Relaxed point defects in GeAgPS (Pca21)

Each is one defect in a periodic cell, named by the atoms that it adds and removes. Nearby atoms may have rearranged, and its site needn't be the most stable one. Unless it was free, the lattice is the bulk crystal's, which may come from another functional.

One S vacancy (Ag16Ge16P16S15, charge -2), relaxed in r2SCAN+rVV10:
63
Lattice="-6.6877 -8.0339 6.3185 6.6877 -8.0339 6.3185 -6.6877 8.0339 6.3185" pbc="T T T"
S 0.14 -2.967 2.619
Ge -0.638 -0.976 3.143
P -0.574 -0.956 5.542
P -3.857 0.962 5.51
S -0.231 -4.992 5.782
S -3.715 -2.898 5.797
Ge -6.075 -7.042 6.278
Ge 0.518 -7.033 6.27
Ag 4.101 -5.219 6.346
Ge -2.789 -0.962 6.321
Ge -6.069 0.966 6.328
Ag -2.638 -5.219 6.406
Ag -2.559 2.834 6.391
Ag 0.772 -2.741 6.519
Ag -6.019 5.284 6.463
Ag -6.005 -2.742 7.052
P 3.838 -8.962 8.64
P -2.774 -8.921 8.67
P -6.141 -7.142 8.676
P 0.55 -7.079 8.696
P -2.853 -1.005 8.672
P -6.137 0.866 8.661
S 0.148 -10.915 8.908
S 3.638 -5.093 8.873
S -3.253 -5.041 8.908
S -3.007 2.91 8.913
S 0.262 -2.943 8.991
Ge -6.915 -1.38 9.129
Ge -3.924 0.969 9.411
Ag -4.101 -10.801 9.495
Ge -3.95 -7.067 9.463
Ge 2.745 -7.039 9.465
Ag -4.538 -2.82 9.482
Ge -0.607 -0.979 9.454
Ag 2.561 -10.805 9.619
Ge -0.601 -8.923 9.551
Ag -0.826 -5.247 9.55
Ag -7.433 2.662 9.645
Ag -7.428 -5.363 9.727
P -7.282 -0.797 11.606
P -3.867 -7.108 11.808
P -0.58 -0.873 11.829
P -10.579 0.938 11.783
P -3.924 0.998 11.776
P -0.466 -9.044 11.947
S -3.621 -2.864 11.949
S -3.553 -10.954 11.989
S -6.788 -5.057 12.113
S -0.237 -5.124 12.057
S -10.297 -2.92 12.08
S -0.123 -13.034 12.183
Ge -2.71 -9.015 12.614
Ge -6.073 -7.093 12.62
Ge -9.387 -0.951 12.579
Ge -2.817 -0.901 12.568
Ag -2.677 -5.171 12.73
Ag -6.031 -2.529 12.785
P -2.553 -9.102 14.92
P -6.046 -7.177 14.991
S -3.153 -5.135 15.224
Ge -3.77 -7.195 15.743
Ag -3.975 -10.8 15.884
Ag -7.259 -5.296 16.001

One P vacancy (Ag16Ge16P15S16, charge -3), relaxed in r2SCAN+rVV10:
63
Lattice="-6.6877 -8.0339 6.3185 6.6877 -8.0339 6.3185 -6.6877 8.0339 6.3185" pbc="T T T"
S 0.151 -2.928 2.664
Ge -0.353 -0.705 2.962
P -0.563 -0.94 5.434
P -3.862 0.927 5.463
S -0.189 -5.115 5.734
S -3.556 -2.92 5.723
Ag 4.236 -5.259 6.226
Ge 0.606 -7.08 6.283
Ge -2.708 -0.967 6.27
Ge -6.073 0.952 6.269
Ag -2.631 -5.29 6.441
Ag 0.739 -2.757 6.421
Ag -2.486 2.774 6.364
Ag -5.982 -2.797 6.463
Ag -5.98 5.347 6.535
Ge -6.053 -7.04 6.68
P -2.812 -0.953 8.642
P 3.95 -9.048 8.663
P -2.9 -8.788 8.677
P 0.539 -7.141 8.655
S 3.463 -5.22 8.71
P -6.149 0.91 8.656
S -3.207 2.908 8.844
S 0.096 -10.983 8.942
S -3.006 -5.042 8.923
S -6.519 -2.962 8.949
S 0.248 -2.948 8.908
Ge -4.34 -6.864 9.28
Ge -0.7 -8.98 9.425
Ge 2.756 -7.214 9.394
Ge -3.944 0.924 9.447
Ag -4.09 -10.737 9.546
Ag -4.07 -2.83 9.539
Ge -7.288 -0.966 9.468
Ge -0.605 -1 9.487
Ag 2.541 -10.84 9.555
Ag -7.437 2.779 9.561
Ag -0.656 -5.297 9.678
Ag -7.925 -4.876 10.004
P -3.864 -7.15 11.749
P -0.535 -8.968 11.809
P -7.211 -0.955 11.842
P -0.502 -0.828 11.817
P -10.611 0.89 11.822
P -3.867 0.905 11.818
S -0.048 -13.134 11.998
S -3.517 -10.974 12.046
S -3.521 -2.936 12.036
S -6.702 -5.14 12.085
S -0.161 -5.085 12.129
S -10.223 -2.934 12.114
Ge -2.746 -8.976 12.596
Ge -6.024 -7.198 12.61
Ge -2.679 -0.982 12.616
Ge -9.43 -0.929 12.646
Ag -2.613 -5.298 12.725
Ag -5.881 -2.744 12.857
P -2.796 -8.992 14.983
P -6.153 -7.155 14.976
S -3.179 -5.146 15.217
Ge -3.955 -7.121 15.806
Ag -7.508 -5.334 15.912
Ag -4.012 -10.884 15.952

One P vacancy (Ag16Ge16P15S16, charge +1), relaxed in r2SCAN+rVV10:
63
Lattice="-6.6877 -8.0339 6.3185 6.6877 -8.0339 6.3185 -6.6877 8.0339 6.3185" pbc="T T T"
S 0.107 -2.836 2.588
Ge -0.5 -0.743 3.082
P -0.539 -0.95 5.479
P -3.879 0.971 5.488
S -0.184 -5.083 5.724
S -3.538 -2.917 5.802
Ag 4.221 -5.188 6.233
Ge 0.605 -7.06 6.277
Ge -2.737 -0.926 6.291
Ge -6.091 0.933 6.266
Ge -6.02 -7.098 6.446
Ag -2.5 2.792 6.406
Ag -2.565 -5.263 6.495
Ag -5.996 -2.877 6.478
Ag 0.709 -2.771 6.527
Ag -5.879 5.184 6.491
P -2.845 -9.013 8.641
P -6.161 0.948 8.645
P 3.911 -8.958 8.671
P 0.49 -7.085 8.653
S 3.499 -5.186 8.703
P -2.825 -0.96 8.672
S 0.292 -10.91 8.834
S -3.252 -5.189 8.916
S -6.518 -2.953 8.939
S -3.169 2.912 8.87
S 0.165 -2.926 8.97
Ge -0.625 -8.989 9.436
Ge -4.128 -7.166 9.413
Ge 2.711 -7.118 9.43
Ge -7.299 -0.945 9.436
Ge -3.954 0.934 9.445
Ag -4.167 -10.858 9.539
Ge -0.626 -0.935 9.523
Ag -0.827 -5.231 9.583
Ag -4.099 -2.849 9.6
Ag -7.431 2.817 9.58
Ag 2.635 -10.789 9.684
Ag -7.902 -4.842 10.011
P -0.522 -9.02 11.81
P -3.855 -7.124 11.803
P -7.205 -0.931 11.807
P -3.866 0.952 11.813
P -0.493 -0.948 11.887
P -10.515 0.914 11.851
S -0.061 -13.208 11.967
S -3.587 -10.968 12.034
S -0.225 -5.133 12.042
S -10.205 -2.957 12.01
S -3.414 -2.939 12.045
S -6.738 -5.118 12.113
Ge -2.739 -9.016 12.583
Ge -6.05 -7.148 12.645
Ge -9.408 -0.99 12.602
Ge -2.715 -0.933 12.622
Ag -5.809 -2.723 12.658
Ag -2.597 -5.294 12.834
P -2.82 -8.996 14.967
P -6.148 -7.1 15.016
S -3.18 -5.096 15.253
Ag -4.064 -10.907 15.832
Ge -3.94 -7.098 15.808
Ag -7.43 -5.128 15.781

One P vacancy (Ag16Ge16P15S16, charge -1), loosely relaxed in r2SCAN+rVV10:
63
Lattice="-6.6877 -8.0339 6.3185 6.6877 -8.0339 6.3185 -6.6877 8.0339 6.3185" pbc="T T T"
S 0.164 -2.834 2.618
Ge -0.273 -0.703 3.148
P -0.511 -0.943 5.527
P -3.86 0.95 5.476
S -0.213 -5.094 5.736
S -3.499 -2.949 5.784
Ag 4.248 -5.257 6.24
Ge 0.6 -7.071 6.269
Ge -2.725 -0.954 6.28
Ge -6.084 0.975 6.252
Ag -2.452 2.804 6.309
Ag -5.948 -2.806 6.443
Ag -2.578 -5.331 6.54
Ag 0.768 -2.788 6.487
Ag -5.976 5.292 6.45
Ge -6.098 -6.985 6.621
P -2.849 -9.047 8.646
P 0.498 -7.073 8.648
P -6.168 0.964 8.639
P 4.078 -8.887 8.662
S 3.45 -5.159 8.705
P -2.835 -0.982 8.659
S -3.152 2.862 8.795
S 0.336 -10.895 8.921
S -3.477 -5.339 8.909
S 0.11 -2.974 8.928
S -6.511 -2.915 8.924
Ge -0.626 -8.976 9.434
Ge 2.738 -7.126 9.413
Ge -7.305 -0.932 9.448
Ge -3.957 0.917 9.436
Ge -4.302 -7.355 9.507
Ag -1.001 -5.274 9.508
Ge -0.635 -0.974 9.496
Ag -4.097 -10.937 9.566
Ag 2.767 -10.726 9.63
Ag -4.076 -2.892 9.601
Ag -7.457 2.826 9.578
Ag -7.918 -4.794 9.97
P -0.516 -8.976 11.813
P -7.225 -0.939 11.821
P -0.479 -0.818 11.82
P -10.616 0.908 11.841
P -3.873 0.933 11.81
S -0.063 -13.093 11.94
P -3.839 -7.144 11.854
S -6.673 -5.128 12.04
S -0.173 -5.098 11.964
S -10.234 -2.949 12.038
S -3.527 -10.988 12.059
S -3.47 -2.924 12.076
Ge -2.723 -9.02 12.622
Ge -9.453 -0.954 12.588
Ge -2.655 -0.942 12.595
Ge -6.026 -7.151 12.677
Ag -2.542 -5.269 12.777
Ag -5.868 -2.716 12.768
P -2.826 -8.993 15
P -6.164 -7.12 15.018
S -3.197 -5.121 15.213
Ge -3.96 -7.105 15.822
Ag -7.439 -5.169 15.819
Ag -4.126 -10.876 15.874

One P vacancy (Ag16Ge16P15S16, charge -2, atomic moments summing to 0.7 μB), relaxed in r2SCAN+rVV10:
63
Lattice="-6.6877 -8.0339 6.3185 6.6877 -8.0339 6.3185 -6.6877 8.0339 6.3185" pbc="T T T"
S 0.136 -2.88 2.652
Ge -0.344 -0.699 3.065
P -0.539 -0.952 5.486
P -3.861 0.941 5.47
S -0.195 -5.105 5.734
S -3.536 -2.923 5.751
Ag 4.248 -5.254 6.224
Ge 0.604 -7.076 6.277
Ge -2.712 -0.955 6.28
Ge -6.077 0.967 6.263
Ag -2.472 2.789 6.351
Ag -2.61 -5.293 6.467
Ag -5.976 -2.798 6.46
Ag 0.759 -2.78 6.452
Ag -5.973 5.332 6.512
Ge -6.065 -6.993 6.641
P -6.157 0.927 8.648
P 3.985 -8.975 8.662
P -2.871 -8.922 8.657
P 0.517 -7.11 8.653
S 3.46 -5.192 8.701
P -2.814 -0.964 8.656
S -3.194 2.891 8.826
S 0.204 -10.947 8.925
S -3.209 -5.194 8.92
S 0.188 -2.96 8.923
S -6.513 -2.95 8.942
Ge -0.661 -8.982 9.428
Ge 2.743 -7.166 9.404
Ge -4.32 -7.128 9.392
Ge -3.952 0.919 9.444
Ag -4.062 -2.87 9.542
Ge -7.295 -0.959 9.458
Ge -0.611 -0.986 9.5
Ag -4.112 -10.824 9.553
Ag 2.636 -10.8 9.588
Ag -0.793 -5.273 9.613
Ag -7.439 2.793 9.571
Ag -7.92 -4.85 9.986
P -0.524 -8.968 11.81
P -3.856 -7.139 11.805
P -7.215 -0.949 11.831
P -0.49 -0.814 11.832
P -10.606 0.901 11.825
P -3.87 0.923 11.814
S -0.052 -13.104 11.948
S -3.52 -10.978 12.049
S -3.494 -2.924 12.039
S -6.695 -5.135 12.066
S -0.166 -5.082 12.069
S -10.232 -2.943 12.085
Ge -2.735 -8.994 12.601
Ge -6.031 -7.178 12.64
Ge -2.675 -0.959 12.608
Ge -9.438 -0.942 12.614
Ag -2.592 -5.27 12.742
Ag -5.868 -2.734 12.812
P -2.809 -8.997 14.984
P -6.151 -7.14 14.994
S -3.179 -5.134 15.216
Ge -3.949 -7.113 15.809
Ag -4.053 -10.887 15.925
Ag -7.488 -5.27 15.855

One Ag vacancy (Ag15Ge16P16S16, charge -1), relaxed in r2SCAN+rVV10:
63
Lattice="-6.6877 -8.0339 6.3185 6.6877 -8.0339 6.3185 -6.6877 8.0339 6.3185" pbc="T T T"
S 0.187 -2.936 2.605
Ge -0.612 -0.96 3.142
P -0.563 -0.963 5.516
P -3.863 0.953 5.519
S -0.209 -5.109 5.764
S -3.803 -2.871 5.869
Ge -6.077 -7.07 6.287
Ge 0.601 -7.082 6.293
Ge -2.791 -0.996 6.287
Ge -6.088 0.891 6.279
Ag 4.246 -5.25 6.376
Ag -2.667 -5.12 6.378
Ag 0.771 -2.783 6.452
Ag -2.561 2.793 6.455
Ag -5.929 5.221 6.452
S -6.572 -2.863 8.617
P -2.8 -8.968 8.668
P 3.861 -8.999 8.668
P -6.172 -7.1 8.667
P 0.536 -7.098 8.671
P -2.826 -0.949 8.672
P -6.149 0.953 8.661
S 0.167 -10.967 8.889
S -3.185 -5.114 8.901
S 3.535 -5.124 8.859
S 0.17 -2.929 8.917
S -3.118 2.921 8.924
Ge -7.277 -0.972 9.417
Ge -0.594 -8.992 9.491
Ge -3.961 -7.088 9.456
Ge 2.748 -7.08 9.458
Ag -7.38 -5.128 9.54
Ag -4.253 -2.795 9.517
Ge -0.618 -0.951 9.455
Ge -3.945 0.955 9.459
Ag -4.084 -10.817 9.619
Ag -0.79 -5.266 9.612
Ag -7.477 2.77 9.615
Ag 2.55 -10.78 9.723
P -3.866 -7.121 11.831
P -7.186 -0.961 11.802
P -0.522 -0.947 11.834
P -10.544 0.931 11.834
P -3.861 0.963 11.841
P -0.454 -9.113 11.857
S -6.848 -5.116 12.036
S -3.516 -2.919 11.985
S -3.51 -10.969 12.086
S -0.183 -5.147 12.071
S -10.199 -2.921 12.052
S -0.008 -13.061 12.166
Ge -2.674 -8.998 12.605
Ge -6.09 -7.1 12.609
Ge -9.388 -0.954 12.608
Ge -2.74 -0.959 12.605
Ag -2.605 -5.244 12.769
Ag -5.9 -2.8 12.767
P -2.814 -8.941 14.98
P -6.179 -7.077 14.988
S -3.2 -5.077 15.234
Ge -3.964 -7.066 15.775
Ag -4.09 -10.818 15.895
Ag -7.419 -5.24 16.085

One Ge vacancy (Ag16Ge15P16S16, charge -4), loosely relaxed in r2SCAN+rVV10:
63
Lattice="-6.6877 -8.0339 6.3185 6.6877 -8.0339 6.3185 -6.6877 8.0339 6.3185" pbc="T T T"
S 0.238 -2.929 2.612
Ge -0.5 -0.882 3.104
P -0.526 -0.927 5.506
P -3.872 0.932 5.459
S -0.303 -5.101 5.797
S -3.555 -2.915 5.805
Ge 0.59 -7.06 6.27
Ag 4.527 -5.442 6.267
Ag -6.103 -2.765 6.331
Ge -2.73 -0.956 6.292
Ge -6.081 1 6.276
Ag -2.767 -5.451 6.362
Ag 0.793 -2.796 6.389
Ag -2.614 2.797 6.425
Ag -6.034 5.493 6.398
P -6.101 -7.187 8.381
P 3.94 -9.027 8.624
P -2.819 -8.933 8.61
P 0.561 -7.085 8.656
P -2.812 -0.95 8.663
P -6.147 0.954 8.661
S 3.562 -5.162 8.767
S -3.113 -5.153 8.918
S -6.551 -2.912 8.888
S 0.218 -2.91 8.878
S -3.09 2.893 8.916
S 0.168 -10.945 8.981
Ge -0.638 -8.951 9.417
Ge -4.065 -7.099 9.426
Ge 2.797 -7.127 9.382
Ag -7.363 -5.416 9.504
Ag -4.109 -2.838 9.532
Ge -7.303 -0.94 9.464
Ge -3.94 0.938 9.47
Ag -4.031 -10.809 9.643
Ag 2.628 -10.838 9.626
Ag -0.703 -5.221 9.638
Ge -0.632 -0.976 9.576
Ag -7.442 2.809 9.61
P -0.561 -8.894 11.804
P -3.894 -7.099 11.823
P -7.242 -0.914 11.829
P -3.876 0.925 11.84
P -0.569 -0.619 11.852
P -11.008 0.865 11.893
S -6.89 -5.143 12.015
S -3.451 -11 12.131
S -0.13 -5.022 12.112
S -3.696 -2.98 12.056
S -10.243 -2.925 12.113
S 0.226 -13.152 12.151
Ge -2.7 -1.054 12.523
Ge -9.536 -0.828 12.502
Ge -2.76 -8.97 12.642
Ge -6.081 -7.094 12.671
Ag -2.58 -5.225 12.691
Ag -6.081 -2.796 12.848
P -2.835 -8.936 15.016
P -6.189 -7.102 15.028
S -3.165 -5.126 15.192
Ge -3.985 -7.063 15.915
Ag -4.029 -10.884 15.953
Ag -7.453 -5.287 16.253

One Ge vacancy (Ag16Ge15P16S16, charge -3, atomic moments summing to 0.7 μB), loosely relaxed in r2SCAN+rVV10:
63
Lattice="-6.6877 -8.0339 6.3185 6.6877 -8.0339 6.3185 -6.6877 8.0339 6.3185" pbc="T T T"
S 0.23 -2.935 2.614
Ge -0.499 -0.884 3.098
P -0.511 -0.932 5.499
P -3.867 0.951 5.459
P -4.32 -7.009 5.597
S -0.265 -5.117 5.768
S -3.502 -2.906 5.762
Ag 4.505 -5.415 6.241
Ge 0.588 -7.085 6.268
Ag -5.99 -2.811 6.341
Ge -2.712 -0.938 6.281
Ge -6.082 0.983 6.272
Ag -2.693 -5.386 6.416
Ag 0.799 -2.81 6.367
Ag -2.613 2.814 6.441
Ag -6.053 5.445 6.412
P -6.079 -7.198 8.367
P 3.944 -9.017 8.62
P 0.57 -7.097 8.65
P -2.812 -0.959 8.65
P -2.83 -8.923 8.651
P -6.139 0.945 8.658
S 3.609 -5.157 8.757
S -3.113 -5.135 8.945
S -6.59 -2.926 8.871
S 0.222 -2.937 8.855
S -3.078 2.899 8.932
S 0.153 -10.972 8.99
Ge -0.627 -8.967 9.424
Ge 2.808 -7.112 9.377
Ge -4.064 -7.077 9.455
Ag -7.34 -5.453 9.546
Ag -4.146 -2.826 9.515
Ge -0.622 -1.007 9.55
Ge -7.322 -0.942 9.454
Ge -3.93 0.932 9.465
Ag 2.609 -10.815 9.599
Ag -0.692 -5.24 9.625
Ag -7.444 2.799 9.59
Ag -4.05 -10.806 9.661
P -0.546 -8.936 11.816
P -3.887 -7.096 11.844
P -7.334 -0.899 11.828
P -0.532 -0.65 11.831
P -3.868 0.914 11.835
S -6.888 -5.118 12.028
S -3.723 -2.943 12.042
S -3.427 -11.009 12.135
S -0.169 -5.053 12.105
S -10.271 -2.898 12.106
S 0.269 -13.241 12.152
Ge -2.677 -1.047 12.529
Ge -6.088 -7.083 12.645
Ge -9.626 -0.811 12.565
Ge -2.749 -8.971 12.655
Ag -2.62 -5.187 12.705
Ag -6.103 -2.747 12.846
P -2.863 -8.919 15.038
P -6.206 -7.119 14.995
S -3.177 -5.112 15.208
Ag -4.034 -10.896 15.931
Ge -4.027 -7.033 15.906
Ag -7.468 -5.362 16.268

One interstitial S atom (Ag16Ge16P16S17, charge -2), loosely relaxed in r2SCAN+rVV10:
65
Lattice="-6.6877 -8.0339 6.3185 6.6877 -8.0339 6.3185 -6.6877 8.0339 6.3185" pbc="T T T"
S 0.275 -2.979 2.519
Ge -0.608 -1.062 3.121
S 0.717 -5.068 5.14
P -0.536 -0.989 5.511
P -3.822 0.994 5.54
P -3.762 -6.984 5.621
Ag -1.606 -4.18 5.572
S -3.594 -2.837 5.738
Ge -6.026 -7.175 6.311
Ge 0.33 -6.96 6.317
Ge -2.737 -0.898 6.328
Ge -6.047 0.904 6.284
Ag -5.942 5.129 6.341
Ag 4.125 -5.456 6.431
Ag -6.011 -2.892 6.492
Ag 0.76 -2.824 6.488
Ag -2.496 2.812 6.48
S -1.712 -6.204 7.037
P -6.162 0.875 8.649
P -2.857 -8.978 8.721
P 3.875 -9.036 8.686
P -6.214 -7.187 8.696
P 0.581 -7.038 8.713
P -2.868 -0.951 8.705
S 0.041 -10.958 8.88
S 3.513 -5.141 8.893
S -6.589 -2.971 8.93
S 0.139 -2.985 8.931
S -3.182 2.881 8.922
S -3.566 -5.025 9.106
Ag -7.59 2.78 9.335
Ge -0.628 -8.921 9.441
Ge -4.023 -7.086 9.524
Ge 2.78 -7.136 9.49
Ag -1.05 -5.222 9.504
Ge -7.346 -0.986 9.483
Ge -0.657 -1.004 9.481
Ag 2.417 -10.779 9.578
Ge -3.977 0.934 9.572
Ag -4.021 -10.861 9.723
Ag -7.497 -5.342 9.656
Ag -4.252 -2.653 9.788
P -0.494 -9.017 11.812
P -7.192 -0.995 11.84
P -0.535 -1.008 11.842
P -3.86 -7.177 11.889
P -3.966 0.776 11.917
S -0.225 -5.203 11.977
S -0.17 -13.226 12.09
S -6.792 -5.135 12.079
S -3.457 -3.063 12.144
S -10.182 -2.945 12.118
S -3.462 -11.031 12.185
Ge -6.075 -7.141 12.631
Ge -2.735 -1.04 12.621
Ge -2.69 -9.042 12.665
Ge -9.405 -0.938 12.655
Ag -5.863 -2.802 12.762
Ag -2.548 -5.362 12.918
P -2.859 -8.995 15.023
P -6.215 -7.167 14.982
S -3.336 -5.159 15.32
Ge -4.06 -7.185 15.895
Ag -4.128 -10.871 15.985
Ag -7.464 -5.318 15.959

One interstitial S atom (Ag16Ge16P16S17, charge -1, atomic moments summing to 0.7 μB), loosely relaxed in r2SCAN+rVV10:
65
Lattice="-6.6877 -8.0339 6.3185 6.6877 -8.0339 6.3185 -6.6877 8.0339 6.3185" pbc="T T T"
S 0.244 -2.952 2.524
Ge -0.6 -1.021 3.133
S 0.658 -5.066 5.157
P -0.542 -0.965 5.526
P -3.84 1.001 5.545
P -3.792 -7.072 5.567
Ag -1.631 -4.179 5.592
S -3.605 -2.829 5.748
Ge -6.032 -7.133 6.321
Ge 0.312 -6.953 6.332
Ge -2.746 -0.888 6.336
Ge -6.069 0.899 6.27
Ag -5.959 5.12 6.35
Ag 4.104 -5.422 6.411
Ag -6.016 -2.899 6.491
Ag 0.734 -2.808 6.512
Ag -2.48 2.794 6.484
S -1.784 -6.168 7.129
P -6.169 0.902 8.636
P -2.86 -9.01 8.71
P 3.887 -9.014 8.687
P -6.182 -7.147 8.699
P 0.617 -7.134 8.706
P -2.871 -0.941 8.711
S 0.085 -10.979 8.84
S 3.538 -5.13 8.887
S -6.574 -2.961 8.932
S 0.11 -3.002 8.945
S -3.183 2.894 8.918
S -3.456 -5.024 9.281
Ag -7.606 2.793 9.342
Ge -0.637 -8.988 9.45
Ag -0.973 -5.408 9.438
Ge -3.998 -7.114 9.539
Ge 2.811 -7.107 9.497
Ge -7.337 -0.971 9.468
Ge -0.657 -1.007 9.482
Ag 2.443 -10.761 9.598
Ge -3.978 0.948 9.559
Ag -4.062 -10.87 9.713
Ag -7.47 -5.304 9.68
Ag -4.266 -2.641 9.807
P -0.511 -9.038 11.82
P -7.217 -0.969 11.829
P -0.499 -0.982 11.844
P -3.855 -7.195 11.902
S -0.236 -5.207 11.929
P -3.979 0.798 11.904
S -0.182 -13.21 12.074
S -6.776 -5.122 12.104
S -10.204 -2.995 12.094
S -3.403 -3.016 12.147
S -3.5 -11.046 12.172
Ge -6.063 -7.132 12.645
Ge -9.429 -1.009 12.641
Ge -2.71 -0.984 12.626
Ge -2.711 -9.071 12.664
Ag -5.826 -2.759 12.699
Ag -2.546 -5.357 12.898
P -2.849 -9.024 15.019
P -6.21 -7.166 15
S -3.341 -5.147 15.291
Ge -4.03 -7.18 15.842
Ag -7.463 -5.295 15.933
Ag -4.157 -10.877 15.961

One interstitial P atom (Ag16Ge16P17S16, charge +1), loosely relaxed in r2SCAN+rVV10:
65
Lattice="-6.6877 -8.0339 6.3185 6.6877 -8.0339 6.3185 -6.6877 8.0339 6.3185" pbc="T T T"
S 0.153 -2.897 2.528
Ge -0.716 -0.989 3.174
S 0.596 -5.126 5.302
Ag -1.695 -4.236 5.546
P -0.557 -0.948 5.549
P -3.894 1.053 5.487
S -3.608 -2.768 5.762
Ge 0.649 -7.112 6.289
Ag 4.201 -5.315 6.343
Ge -2.763 -0.814 6.3
Ge -6.091 0.927 6.279
Ge -6.154 -7.11 6.436
Ag -5.889 5.113 6.364
Ag 0.667 -2.819 6.536
Ag -2.48 2.74 6.514
Ag -6.001 -2.829 6.561
P -2.424 -6.171 6.849
S -3.365 -5.315 8.541
P 0.438 -7.04 8.647
P 3.788 -9.003 8.659
P -2.827 -0.896 8.668
P -6.16 0.874 8.652
P -2.892 -9.148 8.757
P -6.279 -7.107 8.793
S 3.476 -5.122 8.795
S 0.051 -10.972 8.867
S -3.227 2.926 8.929
S -6.541 -3.007 8.991
S 0.106 -2.968 8.975
Ag -7.524 2.786 9.323
Ge 2.671 -7.062 9.424
Ge -0.666 -8.98 9.458
Ge -4.059 -7.276 9.515
Ge -7.305 -1 9.486
Ge -0.631 -0.959 9.498
Ge -3.973 0.951 9.517
Ag 2.37 -10.699 9.649
Ag -0.967 -5.221 9.6
Ag -4.16 -2.683 9.619
Ag -4.209 -10.922 9.802
Ag -7.611 -5.261 9.763
P -0.519 -9.014 11.832
P -3.862 -7.104 11.868
P -7.213 -0.968 11.857
P -0.478 -1.003 11.872
P -3.811 0.808 11.874
S -0.068 -13.168 12.047
S -10.173 -3.105 12.031
S -3.461 -3.065 12.011
P -10.592 0.723 12.005
S -0.309 -5.171 12.054
S -6.788 -5.12 12.142
S -3.538 -10.967 12.225
Ge -2.696 -1.085 12.611
Ge -2.715 -8.99 12.664
Ge -6.056 -7.118 12.665
Ge -9.416 -1.175 12.709
Ag -5.836 -2.778 12.775
Ag -2.63 -5.298 13.016
P -2.832 -8.971 15.049
P -6.153 -7.122 15.053
S -3.286 -5.053 15.437
Ag -4.141 -10.848 15.908
Ge -3.956 -7.087 15.881
Ag -7.526 -5.293 15.933

One interstitial P atom (Ag16Ge16P17S16, charge +3), loosely relaxed in r2SCAN+rVV10:
65
Lattice="-6.6877 -8.0339 6.3185 6.6877 -8.0339 6.3185 -6.6877 8.0339 6.3185" pbc="T T T"
S 0.179 -2.88 2.551
Ge -0.591 -0.915 3.121
P -0.522 -0.973 5.494
P -3.852 0.939 5.525
P 2.885 -7.038 5.559
S -0.064 -5.078 5.776
S -3.648 -2.97 5.846
Ag -2.455 -5.287 6.095
Ge -6.085 -7.132 6.25
Ge 0.66 -7.081 6.334
Ag 0.916 -2.742 6.343
Ge -6.058 0.963 6.347
Ge -2.705 -0.901 6.372
Ag -5.769 5.245 6.44
Ag -2.481 2.739 6.489
Ag -6.899 -3.06 6.639
P -4.439 -4.149 7.471
P -6.177 -7.001 8.618
P -2.836 -8.976 8.67
P 3.893 -8.984 8.667
P 0.522 -7.119 8.693
P -2.803 -0.914 8.729
P -6.171 0.94 8.712
S -2.886 -5.109 8.814
S 3.411 -5.115 8.838
S 0.148 -2.897 8.773
S -3.406 2.968 8.847
S 0.088 -10.998 9.02
S -6.575 -2.934 9.098
Ag 2.53 -10.888 9.242
Ge -3.973 -7.098 9.424
Ge -0.636 -8.985 9.491
Ge 2.729 -7.111 9.459
Ge -7.349 -0.881 9.52
Ge -0.566 -0.946 9.464
Ge -3.986 0.964 9.519
Ag -7.618 -5.287 9.599
Ag -4.068 -2.872 9.585
Ag -4.17 -10.753 9.715
Ag -7.38 2.842 9.661
Ag -0.375 -5.156 9.77
S -0.067 -13.243 11.696
P -3.887 -7.039 11.792
P -0.488 -1.025 11.831
P -10.558 0.854 11.819
P -0.526 -8.934 11.856
P -7.167 -0.933 11.872
S -6.829 -5.1 12.006
S -10.095 -2.986 12.032
S -3.6 -2.89 12.024
S -3.375 -10.941 12.087
S -0.179 -5.076 12.213
Ge -2.725 -8.899 12.619
Ge -6.09 -7.084 12.58
Ge -9.38 -1.002 12.619
Ge -2.709 -0.943 12.598
Ag -2.619 -5.201 12.749
Ag -2.326 -13.262 12.798
Ag -5.963 -2.8 12.914
P -6.158 -7.082 14.945
P -2.861 -8.975 14.992
S -3.088 -5.107 15.245
Ag -7.7 -5.313 15.572
Ge -3.957 -7.058 15.763
Ag -4.188 -10.811 15.959

One interstitial P atom (Ag16Ge16P17S16, charge -1), loosely relaxed in r2SCAN+rVV10:
65
Lattice="-6.6877 -8.0339 6.3185 6.6877 -8.0339 6.3185 -6.6877 8.0339 6.3185" pbc="T T T"
S 0.21 -2.793 2.447
Ge -0.575 -0.833 3.07
Ag 2.051 -3.441 3.906
P -0.57 -0.911 5.437
P -3.854 1.016 5.498
S -3.571 -2.873 5.8
S -0.236 -5.103 5.898
Ge -6.184 -6.969 6.188
Ge -2.761 -0.895 6.273
Ge -6.043 0.969 6.332
Ag -6.009 5.309 6.279
Ge 0.532 -7.121 6.351
Ag -2.695 -5.256 6.419
Ag 4.076 -5.327 6.497
Ag 0.637 -2.706 6.48
Ag -2.53 2.844 6.514
Ag -5.919 -2.861 6.686
P -2.581 -8.014 8.278
P 3.926 -8.88 8.637
P -6.358 -6.87 8.553
P -2.745 -0.92 8.638
P 0.436 -7.275 8.728
P -6.086 0.962 8.69
S 0.758 -11.194 8.844
S 3.191 -5.033 8.867
S -3.22 -4.805 8.865
S 0.286 -2.906 8.981
S -3.112 2.931 8.973
S -6.574 -2.858 9.082
Ge -4.18 -6.733 9.312
P -2.494 -9.863 9.365
Ge 2.654 -7.077 9.444
Ge -0.535 -0.918 9.384
Ge -7.421 -0.841 9.423
Ge -3.893 0.933 9.447
Ag -7.799 -5.104 9.497
Ge -0.211 -9.392 9.589
Ag -0.807 -5.271 9.566
Ag -4.158 -2.592 9.625
Ag 3.112 -10.879 9.652
Ag -7.211 2.87 9.71
Ge -2.707 -9.121 11.619
P -3.9 -7.079 11.623
P -10.701 1.061 11.646
P -7.352 -0.875 11.787
P -0.596 -0.852 11.755
P -3.953 0.925 11.823
P -0.372 -9.033 11.912
S -6.868 -5.124 11.903
S -0.298 -13.031 11.979
S -0.172 -5.123 12.025
S -3.595 -2.908 12.079
S -10.257 -2.884 12.171
S -3.578 -10.98 12.439
Ge -6.077 -7.081 12.517
Ge -9.604 -0.807 12.461
Ag -2.619 -5.277 12.611
Ge -2.791 -0.942 12.587
Ag -6.093 -2.732 12.678
P -2.774 -8.841 14.718
P -6.083 -7.06 14.874
S -2.894 -5.114 15.111
Ge -3.839 -7.042 15.615
Ag -7.342 -5.198 15.773
Ag -3.942 -10.544 16.016
